Relaxed structures from a DFT study of a neutral Sn atom on Ge's site in H-covered Ge(001)-2×1

They can include metastable forms and reference structures, such as a clean host or a free molecule. Learned potentials proposed many of the starting structures, and made any amorphous part.

A slab (Ge111H24Sn), relaxed in r2SCAN+rVV10 with the first 32 atoms held:
136
Lattice="11.3144 0 0 0 11.3144 0 0 0 32.5" pbc="T T F"
H 3.415 0.586 6
H 9.072 0.586 6
H 5.071 2.242 6
H 10.728 2.242 6
H 0.586 3.415 6
H 6.244 3.415 6
H 2.242 5.071 6
H 7.899 5.071 6
H 3.415 6.244 6
H 9.072 6.244 6
H 5.071 7.899 6
H 10.728 7.899 6
H 0.586 9.072 6
H 6.244 9.072 6
H 2.242 10.728 6
H 7.899 10.728 6
Ge 4.243 1.414 7
Ge 9.9 1.414 7
Ge 1.414 4.243 7
Ge 7.072 4.243 7
Ge 4.243 7.072 7
Ge 9.9 7.072 7
Ge 1.414 9.9 7
Ge 7.072 9.9 7
Ge 0 0 8.414
Ge 5.657 0 8.414
Ge 2.829 2.829 8.414
Ge 8.486 2.829 8.414
Ge 0 5.657 8.414
Ge 5.657 5.657 8.414
Ge 2.829 8.486 8.414
Ge 8.486 8.486 8.414
Ge 1.414 1.413 9.819
Ge 7.071 1.417 9.824
Ge 4.246 4.242 9.824
Ge 9.897 4.244 9.816
Ge 1.415 7.072 9.826
Ge 7.073 7.068 9.816
Ge 4.242 9.899 9.819
Ge 9.901 9.901 9.826
Ge 2.828 -0.001 11.229
Ge 8.487 0.006 11.235
Ge 5.657 2.828 11.243
Ge 11.308 2.828 11.221
Ge 2.835 5.658 11.235
Ge 8.487 5.658 11.23
Ge 0.001 8.487 11.242
Ge 5.656 8.479 11.221
Ge 4.236 1.407 12.65
Ge 1.408 4.238 12.626
Ge 7.078 4.249 12.649
Ge 7.067 9.893 12.625
Ge 9.905 1.422 12.65
Ge 4.25 7.076 12.651
Ge 9.897 7.068 12.65
Ge 1.42 9.906 12.653
Ge 2.802 2.822 14.046
Ge 0.01 5.649 14.048
Ge 8.478 8.496 14.048
Ge 5.65 11.287 14.046
Ge 0.007 0.01 14.067
Ge 8.493 2.839 14.066
Ge 5.668 5.664 14.066
Ge 2.839 8.493 14.067
Ge 7.07 1.388 15.431
Ge 4.217 4.241 15.431
Ge 1.413 1.416 15.507
Ge 9.925 4.247 15.484
Ge 1.417 7.071 15.458
Ge 7.076 7.097 15.484
Ge 4.245 9.898 15.507
Ge 9.9 9.903 15.458
Ge 5.583 2.754 16.785
Ge 8.485 0 16.867
Ge 0 2.83 16.937
Ge 2.829 5.656 16.867
Ge 8.561 5.732 16.863
Ge 0.014 8.5 16.865
Ge 5.659 8.485 16.937
Ge 2.819 11.305 16.936
Ge 4.25 1.421 18.316
Ge 9.895 1.366 18.322
Sn 7.044 4.215 18.321
Ge 1.441 4.27 18.318
Ge 4.195 7.067 18.323
Ge 9.951 7.122 18.317
Ge 1.39 9.876 18.322
Ge 7.098 9.927 18.318
Ge 5.695 0.035 19.735
Ge 2.864 2.866 19.735
Ge 0.036 5.691 19.735
Ge 2.784 8.461 19.741
Ge 8.52 8.522 19.735
Ge 11.29 11.269 19.741
Ge 8.523 2.714 19.816
Ge 5.543 5.695 19.817
Ge 1.417 1.419 21.051
Ge 9.926 4.239 21.074
Ge 7.068 7.097 21.074
Ge 4.247 9.902 21.051
Ge 7.075 1.384 21.286
Ge 4.213 4.246 21.286
Ge 1.412 7.069 21.259
Ge 9.897 9.898 21.259
Ge 2.831 0.002 22.419
Ge 0.026 2.837 22.445
Ge 8.482 5.653 22.418
Ge 5.665 8.512 22.446
Ge 5.656 2.827 22.712
Ge 2.811 5.659 22.741
Ge 11.311 8.482 22.714
Ge 8.488 11.296 22.741
Ge 4.157 1.328 23.992
Ge 9.992 1.5 23.994
Ge 1.332 4.16 24.033
Ge 7.154 4.325 23.988
Ge 9.809 6.981 23.991
Ge 4.329 7.163 23.994
Ge 6.989 9.817 24.033
Ge 1.5 9.986 23.986
Ge 0.537 0.53 25.255
Ge 2.304 2.288 25.27
Ge 9.011 3.356 25.252
Ge 10.767 5.121 25.265
Ge 6.184 6.182 25.252
Ge 7.95 7.938 25.265
Ge 3.359 9.022 25.255
Ge 5.117 10.789 25.27
H 0.156 0.139 26.693
H 2.696 2.645 26.714
H 8.621 2.972 26.689
H 11.13 5.511 26.708
H 5.8 5.792 26.689
H 8.34 8.3 26.708
H 2.967 8.641 26.693
H 5.474 11.181 26.714

A slab (Ge111H24Sn), relaxed in r2SCAN+rVV10 with the first 32 atoms held:
136
Lattice="11.3144 0 0 0 11.3144 0 0 0 32.5" pbc="T T F"
H 3.415 0.586 6
H 9.072 0.586 6
H 5.071 2.242 6
H 10.728 2.242 6
H 0.586 3.415 6
H 6.244 3.415 6
H 2.242 5.071 6
H 7.899 5.071 6
H 3.415 6.244 6
H 9.072 6.244 6
H 5.071 7.899 6
H 10.728 7.899 6
H 0.586 9.072 6
H 6.244 9.072 6
H 2.242 10.728 6
H 7.899 10.728 6
Ge 4.243 1.414 7
Ge 9.9 1.414 7
Ge 1.414 4.243 7
Ge 7.072 4.243 7
Ge 4.243 7.072 7
Ge 9.9 7.072 7
Ge 1.414 9.9 7
Ge 7.072 9.9 7
Ge 0 0 8.414
Ge 5.657 0 8.414
Ge 2.829 2.829 8.414
Ge 8.486 2.829 8.414
Ge 0 5.657 8.414
Ge 5.657 5.657 8.414
Ge 2.829 8.486 8.414
Ge 8.486 8.486 8.414
Ge 1.415 1.415 9.823
Ge 7.075 1.401 9.82
Ge 4.244 4.244 9.829
Ge 9.914 4.239 9.812
Ge 1.401 7.075 9.82
Ge 7.071 7.07 9.822
Ge 4.239 9.913 9.812
Ge 9.9 9.899 9.83
Ge 2.827 0.002 11.238
Ge 0.002 2.827 11.238
Ge 5.659 2.806 11.227
Ge 2.807 5.659 11.228
Ge 8.509 5.655 11.214
Ge 5.655 8.508 11.214
Ge 11.312 8.487 11.251
Ge 8.488 11.312 11.251
Ge 7.149 4.176 12.588
Ge 4.177 7.149 12.589
Ge 4.238 1.408 12.662
Ge 9.919 1.407 12.662
Ge 1.409 4.238 12.662
Ge 9.894 7.065 12.663
Ge 1.407 9.918 12.662
Ge 7.065 9.893 12.662
Ge 0.008 0.008 14.083
Ge 2.798 2.798 14.082
Ge 8.516 2.815 14.076
Ge 11.306 5.649 14.078
Sn 5.668 5.667 14.087
Ge 2.815 8.515 14.076
Ge 8.499 8.499 14.084
Ge 5.65 11.306 14.078
Ge 1.404 1.403 15.526
Ge 7.07 1.414 15.47
Ge 9.901 4.245 15.52
Ge 1.415 7.07 15.471
Ge 4.246 9.9 15.52
Ge 9.911 9.911 15.477
Ge 4.167 4.167 15.55
Ge 7.148 7.148 15.605
Ge 8.484 0.002 16.881
Ge 5.655 2.802 16.906
Ge 2.802 5.654 16.906
Ge 0.003 8.484 16.882
Ge 11.313 2.831 16.952
Ge 8.514 5.66 16.979
Ge 5.661 8.514 16.979
Ge 2.832 11.312 16.952
Ge 9.872 1.39 18.332
Ge 7.044 4.218 18.332
Ge 4.218 7.044 18.332
Ge 1.391 9.871 18.332
Ge 4.272 1.422 18.354
Ge 1.422 4.271 18.355
Ge 9.948 7.098 18.355
Ge 7.098 9.948 18.355
Ge 8.449 2.795 19.75
Ge 5.622 5.622 19.749
Ge 2.795 8.449 19.75
Ge 11.279 11.279 19.744
Ge 5.693 0.036 19.779
Ge 2.863 2.862 19.751
Ge 0.037 5.693 19.779
Ge 8.523 8.523 19.751
Ge 1.413 1.412 21.058
Ge 9.892 4.242 21.069
Ge 7.072 7.072 21.058
Ge 4.242 9.892 21.069
Ge 7.074 1.423 21.278
Ge 4.243 4.243 21.267
Ge 1.424 7.074 21.279
Ge 9.903 9.902 21.266
Ge 11.313 2.825 22.43
Ge 8.479 5.657 22.435
Ge 5.658 8.479 22.435
Ge 2.826 11.313 22.43
Ge 8.489 0.001 22.724
Ge 5.657 2.835 22.729
Ge 2.835 5.657 22.729
Ge 0.002 8.489 22.724
Ge 4.156 1.329 23.997
Ge 9.988 1.499 24.002
Ge 1.329 4.155 23.996
Ge 7.154 4.333 24.009
Ge 9.815 6.987 23.997
Ge 4.334 7.154 24.009
Ge 6.988 9.814 23.997
Ge 1.5 9.987 24.002
Ge 0.535 0.534 25.263
Ge 2.297 2.296 25.258
Ge 9.021 3.363 25.259
Ge 10.783 5.125 25.255
Ge 6.195 6.194 25.272
Ge 7.957 7.957 25.261
Ge 3.363 9.02 25.259
Ge 5.126 10.783 25.256
H 0.154 0.153 26.704
H 2.681 2.68 26.697
H 8.643 2.982 26.701
H 11.166 5.507 26.695
H 5.816 5.816 26.714
H 8.344 8.343 26.699
H 2.983 8.642 26.701
H 5.508 11.166 26.696
